Relaxed surfaces of Ti2Ni3Sb3 (Imm2)

Miller indices refer to the conventional cell with roughly a = 4.1 Å, b = 12.4 Å, c = 5.8 Å. A slab's termination, or an adsorbate's site, needn't be the most stable one. Unless it was free, the lattice is the bulk crystal's, which may come from another functional.

A (010) slab (18 Ni, 18 Sb and 12 Ti atoms), relaxed in r2SCAN with the first 24 atoms held:
48
Lattice="4.0589 0 0 0 11.7253 0 0 0 33.566" pbc="T T F"
Sb 0 2.919 11.694
Sb 0 8.782 11.694
Sb 2.029 0.126 13.639
Ni 0 4.534 13.639
Sb 2.029 5.989 13.639
Ni 0 10.397 13.639
Sb 0 2.919 15.583
Sb 0 8.782 15.583
Ni 2.029 1.379 15.839
Ti 0 5.832 15.781
Ni 2.029 7.242 15.839
Ti 0 11.695 15.781
Ni 0 4.311 17.727
Ni 0 10.173 17.727
Ti 2.029 2.901 17.785
Ti 2.029 8.763 17.785
Sb 2.029 5.851 17.983
Sb 2.029 11.713 17.983
Ni 2.029 1.603 19.927
Sb 0 3.058 19.927
Ni 2.029 7.465 19.927
Sb 0 8.92 19.927
Sb 2.029 5.851 21.872
Sb 2.029 11.713 21.872
Sb 0 3.03 7.345
Ni 2.029 1.664 7.526
Sb 2.029 5.935 9.277
Sb 2.029 11.636 9.29
Ti 2.029 2.959 9.472
Ni 0 4.36 9.497
Ti 2.029 8.724 9.567
Ni 0 10.137 9.604
Ni 2.029 1.384 11.414
Ti 0 5.83 11.511
Ni 2.029 7.274 11.461
Ti 0 11.707 11.499
Ti 2.029 2.913 22.066
Ti 2.029 8.761 22.056
Ni 0 10.206 22.105
Ni 0 4.315 22.152
Ni 2.029 1.343 23.961
Ti 0 11.655 23.999
Ti 0 5.89 24.094
Ni 2.029 7.291 24.069
Sb 0 2.842 24.276
Sb 0 8.867 24.289
Ni 0 4.595 26.04
Sb 2.029 5.961 26.221

A (010) slab (9 Ni, 9 Sb and 6 Ti atoms), relaxed in r2SCAN with the first 11 atoms held:
24
Lattice="4.0589 0 0 0 5.8627 0 0 0 31.6213" pbc="T T F"
Ni 2.029 1.603 11.694
Sb 0 3.058 11.694
Sb 2.029 5.851 13.639
Ti 2.029 2.901 13.837
Ni 0 4.311 13.894
Ni 2.029 1.379 15.783
Ti 0 5.832 15.84
Sb 0 2.919 16.038
Sb 2.029 0.126 17.983
Ni 0 4.534 17.983
Sb 0 2.919 19.927
Sb 0 2.965 7.292
Ti 0 5.853 7.635
Ni 2.029 1.393 7.679
Ni 0 4.35 9.499
Ti 2.029 2.898 9.57
Sb 2.029 5.841 9.781
Ti 0 5.834 20.096
Ni 2.029 1.382 20.181
Ti 2.029 2.89 22.148
Ni 0 4.302 22.12
Sb 2.029 5.808 22.258
Ni 2.029 1.615 24.095
Sb 0 2.976 24.271

A (011) slab (9 Ni, 9 Sb and 6 Ti atoms), relaxed in r2SCAN with the first 8 atoms held:
24
Lattice="4.0589 0 0 2.0295 6.9383 0 0 0 29.3532" pbc="T T F"
Sb 2.029 0.709 12.664
Ni 2.029 3.154 13.305
Ti 2.029 5.644 13.577
Sb 4.059 3.769 14.624
Ni 4.059 6.292 14.83
Ti 2.029 1.76 15.387
Sb 2.029 6.711 16.334
Ni 4.059 2.304 16.689
Sb 4.059 4.979 7.367
Ni 2.029 0.497 8.016
Ti 2.029 3.163 8.354
Sb 4.059 1.26 9.206
Ni 4.059 3.781 9.59
Ti 4.059 6.214 10.053
Sb 2.029 4.234 11.049
Ni 2.029 6.771 11.35
Sb 2.029 3.185 17.958
Ni 2.029 5.634 18.622
Ti 4.059 1.196 18.903
Sb 4.059 6.285 19.932
Ni 2.029 1.851 20.176
Ti 2.029 4.24 20.641
Sb 4.059 2.316 21.671
Ni 4.059 4.791 21.896

A (100) slab (18 Ni, 18 Sb and 12 Ti atoms), relaxed in r2SCAN:
48
Lattice="5.8627 0 0 0 12.5773 0 0 0 24.8473" pbc="T T F"
Sb 5.724 1.978 7.146
Sb 5.724 10.6 7.146
Ni 1.349 4.03 7.426
Sb 0.348 6.289 7.382
Ni 1.349 8.547 7.426
Ti 2.812 2.026 7.492
Ti 2.812 10.551 7.492
Ni 1.44 0 7.649
Ti 0.014 4.12 9.333
Ni 4.606 6.289 9.265
Ti 0.014 8.458 9.333
Sb 3.11 0 9.439
Ni 4.315 2.195 9.357
Sb 2.965 4.366 9.374
Sb 2.965 8.212 9.374
Ni 4.315 10.382 9.357
Ni 1.622 0 11.421
Sb 0.003 1.946 11.412
Ti 2.921 2.14 11.425
Ni 1.406 4.09 11.387
Sb 0.108 6.289 11.382
Ni 1.406 8.487 11.387
Ti 2.921 10.437 11.425
Sb 0.003 10.631 11.412
Ti 5.852 4.148 13.423
Sb 2.935 4.342 13.435
Ni 4.553 6.289 13.426
Sb 2.935 8.235 13.435
Ti 5.852 8.429 13.423
Sb 3.039 0 13.465
Ni 4.338 2.199 13.46
Ni 4.338 10.379 13.46
Sb 0.178 6.289 15.408
Sb 0.034 1.923 15.473
Ti 2.945 2.169 15.514
Ni 1.384 4.093 15.49
Ni 1.384 8.484 15.49
Ti 2.945 10.408 15.514
Sb 0.034 10.654 15.473
Ni 1.674 0 15.582
Ni 4.371 6.289 17.199
Ni 4.28 2.259 17.421
Ti 5.743 4.263 17.356
Ti 5.743 8.315 17.356
Ni 4.28 10.319 17.421
Sb 3.279 0 17.465
Sb 2.793 4.311 17.701
Sb 2.793 8.266 17.701

A (110) slab (18 Ni, 18 Sb and 12 Ti atoms), relaxed in r2SCAN:
48
Lattice="5.8627 0 0 0 13.216 0 0 0 26.2882" pbc="T T F"
Sb 5.624 1.518 7.72
Sb 2.887 7.908 7.841
Ti 0.018 7.888 8.177
Ti 2.573 1.245 8.387
Ni 1.357 3.295 8.717
Ni 4.366 9.78 8.686
Sb 0.069 5.414 9.194
Sb 3.162 11.908 9.172
Ni 0.896 13.107 9.32
Ni 4.436 0.857 9.928
Ni 1.458 7.483 9.971
Ti 0.077 2.735 10.525
Ti 3.001 9.302 10.522
Sb 0.084 9.526 10.644
Sb 3.007 2.957 10.657
Ni 1.675 11.441 11.1
Ni 4.615 4.76 11.193
Ti 2.977 0.176 11.809
Sb 2.989 6.595 11.824
Sb 0.057 -0.001 11.865
Ti 0.047 6.76 11.87
Ni 1.445 2.038 12.472
Ni 4.386 8.648 12.453
Sb 3.035 10.731 13.111
Sb 0.103 4.106 13.177
Ni 1.454 6.19 13.835
Ni 4.376 12.8 13.817
Sb 2.988 1.622 14.423
Ti 2.979 8.078 14.418
Ti 0.045 1.446 14.479
Sb 0.057 8.243 14.464
Ni 1.684 10.078 15.096
Ni 4.607 3.397 15.188
Sb 3.015 5.311 15.645
Sb 0.075 11.881 15.631
Ti 0.07 5.536 15.767
Ti 3.009 12.103 15.764
Ni 4.389 7.355 16.318
Ni 1.505 0.765 16.36
Ni 3.828 1.731 16.968
Sb 0.231 2.93 17.116
Sb 3.001 9.424 17.094
Ni 1.434 5.058 17.602
Ni 4.289 11.542 17.571
Ti 5.504 0.377 17.901
Ti 2.949 6.95 18.111
Sb 5.818 6.93 18.447
Sb 2.693 0.104 18.569
